Relaxed structures from a DFT study of P on Ge's site at the intrinsic stacking fault on (111) in Ge (Fd-3m)

They can include metastable forms, forms that only their symmetry keeps from distorting, and reference structures, such as a clean host or a free molecule. Many lattices were held, and may come from another functional. Learned potentials proposed many of the starting structures, and made any amorphous part.

A periodic cell with the fault and a point defect at one site (191 Ge and 1 P atoms, charge +1), relaxed in r2SCAN:
192
Lattice="12.0491 -6.9566 0 0 13.9131 0 0 0 26.2725" pbc="T T T"
Ge 6.025 -3.479 2.443
Ge 10.034 -3.471 2.448
Ge 0 0 2.412
Ge 4.026 0.003 2.449
Ge 8.032 0 2.441
Ge 2.015 3.485 2.449
Ge 6.024 3.478 2.443
Ge 10.038 3.468 2.449
Ge 0 6.957 2.443
Ge 4.016 6.956 2.441
Ge 8.023 6.959 2.449
Ge 2.011 10.425 2.449
Ge 2.019 -1.165 3.241
Ge 0 2.331 3.24
Ge 10.031 5.791 3.24
Ge 8.031 -4.636 3.267
Ge 6.031 -1.162 3.266
Ge 10.041 -1.152 3.266
Ge 4.019 2.32 3.267
Ge 8.028 2.315 3.266
Ge 2.009 5.804 3.266
Ge 6.019 5.794 3.266
Ge 0.001 9.273 3.267
Ge 4.022 9.272 3.266
Ge 8.031 -4.636 5.725
Ge 1.996 -1.152 5.711
Ge 6.024 -1.158 5.724
Ge 10.04 -1.16 5.724
Ge 0 2.305 5.711
Ge 4.018 2.32 5.726
Ge 8.034 2.318 5.724
Ge 2.009 5.797 5.724
Ge 6.024 5.799 5.724
Ge 10.053 5.805 5.711
Ge 0 9.274 5.726
Ge 4.015 9.275 5.724
Ge 10.04 -5.796 6.54
Ge 4.011 -2.315 6.529
Ge 8.032 -2.318 6.542
Ge 2.01 1.161 6.54
Ge 6.026 1.161 6.543
Ge 10.041 1.159 6.542
Ge 0.001 4.632 6.528
Ge 4.018 4.639 6.542
Ge 8.039 4.642 6.528
Ge 2.009 8.116 6.542
Ge 6.024 8.117 6.542
Ge 0 11.593 6.54
Ge 10.041 -5.797 8.998
Ge 4.01 -2.315 8.99
Ge 8.031 -2.318 8.999
Ge 2.006 1.159 8.998
Ge 6.024 1.16 8.999
Ge 10.04 1.159 8.999
Ge -0.001 4.632 8.99
Ge 4.016 4.638 8.999
Ge 8.037 4.641 8.99
Ge 2.007 8.116 8.999
Ge 6.023 8.117 8.998
Ge -0.001 11.596 8.998
Ge 6.02 -3.475 9.814
Ge 10.041 -3.478 9.818
Ge 0 0.001 9.82
Ge 4.016 0.001 9.818
Ge 8.032 0.001 9.819
Ge 2.008 3.479 9.818
Ge 6.028 3.481 9.814
Ge 10.041 3.479 9.818
Ge 0 6.953 9.814
Ge 4.016 6.957 9.819
Ge 8.033 6.958 9.818
Ge 2.008 10.436 9.818
Ge 6.023 -3.475 12.292
Ge 10.042 -3.477 12.295
Ge 0 0.002 12.296
Ge 4.017 0.001 12.295
Ge 8.033 0.002 12.295
Ge 2.008 3.48 12.295
Ge 6.027 3.481 12.292
Ge 10.041 3.481 12.295
Ge 0 6.956 12.292
Ge 4.017 6.958 12.295
Ge 8.033 6.958 12.295
Ge 2.009 10.437 12.295
Ge 10.04 -5.796 13.119
Ge 4.016 -2.318 13.122
Ge 8.031 -2.318 13.117
Ge 2.008 1.161 13.119
Ge 6.024 1.162 13.117
Ge 10.041 1.16 13.117
Ge -0.001 4.639 13.122
Ge 4.016 4.638 13.117
Ge 8.032 4.639 13.122
Ge 2.006 8.116 13.117
Ge 6.024 8.118 13.117
Ge -0.001 11.595 13.119
Ge 10.04 -5.795 15.595
Ge 4.018 -2.318 15.6
Ge 8.033 -2.317 15.594
Ge 2.009 1.161 15.595
Ge 6.025 1.161 15.594
Ge 10.041 1.161 15.594
Ge 0 4.641 15.6
Ge 4.017 4.639 15.594
Ge 8.031 4.638 15.599
Ge 2.008 8.117 15.594
Ge 6.025 8.118 15.593
Ge 0 11.595 15.595
Ge 6.029 -3.478 16.42
Ge 10.041 -3.476 16.416
Ge 0.001 0.002 16.413
Ge 4.018 0.002 16.416
Ge 8.034 0.002 16.414
Ge 2.01 3.481 16.416
Ge 6.022 3.478 16.42
Ge 10.042 3.479 16.416
Ge 0.001 6.963 16.42
Ge 4.017 6.958 16.414
Ge 8.033 6.959 16.416
Ge 2.009 10.436 16.416
Ge 6.03 -3.481 18.88
Ge 10.04 -3.475 18.873
Ge -0.001 0.001 18.87
Ge 4.018 0 18.874
Ge 8.032 0.001 18.871
Ge 2.008 3.481 18.873
Ge 6.018 3.475 18.88
Ge 10.039 3.477 18.873
Ge 0 6.964 18.88
Ge 4.016 6.957 18.871
Ge 8.03 6.957 18.873
Ge 2.009 10.434 18.874
Ge 8.041 -4.642 19.702
Ge 2.009 -1.159 19.682
Ge 6.027 -1.16 19.69
Ge 10.041 -1.156 19.69
Ge 0 2.321 19.682
Ge 4.008 2.315 19.702
Ge 8.03 2.319 19.69
Ge 2.008 5.801 19.69
Ge 6.022 5.796 19.69
Ge 10.04 5.797 19.682
Ge 0 9.286 19.702
Ge 4.019 9.275 19.69
Ge 2.016 -1.164 22.141
Ge 6.027 -1.161 22.149
Ge 10.041 -1.156 22.149
Ge 0 2.328 22.141
Ge 8.029 2.317 22.149
Ge 2.008 5.801 22.149
Ge 6.021 5.795 22.149
Ge 10.032 5.793 22.141
Ge 4.019 9.274 22.149
Ge 8.039 -4.641 22.169
Ge 4.01 2.316 22.169
Ge 0 9.283 22.169
Ge 10.064 -5.81 22.967
Ge 4.022 -2.321 22.968
Ge 8.037 -2.318 22.972
Ge 1.986 1.147 22.968
Ge 6.023 1.156 22.972
Ge 10.039 1.163 22.972
Ge 0 4.644 22.968
Ge 4.012 4.639 22.972
Ge 8.028 4.635 22.968
Ge 2.011 8.12 22.972
Ge 6.027 8.112 22.972
Ge 0 11.621 22.968
Ge 10.064 -5.81 25.44
Ge 4.028 -2.326 25.425
Ge 8.042 -2.329 25.428
Ge 1.985 1.146 25.441
Ge 6.01 1.157 25.428
Ge 10.046 1.173 25.428
Ge 4.007 4.627 25.428
Ge 8.021 4.631 25.425
Ge 0 4.651 25.425
Ge 2.004 8.129 25.428
Ge 6.039 8.114 25.428
Ge 0 11.621 25.441
Ge 6.033 -3.483 26.258
Ge 10.064 -3.476 26.268
P 0 0 26.253
Ge 4.007 -0.02 26.268
Ge 8.033 0 26.257
Ge 1.986 3.48 26.268
Ge 6.017 3.474 26.258
Ge 10.028 3.497 26.268
Ge 8.043 6.936 26.268
Ge 0.001 6.966 26.258
Ge 4.017 6.956 26.257
Ge 2.022 10.453 26.268
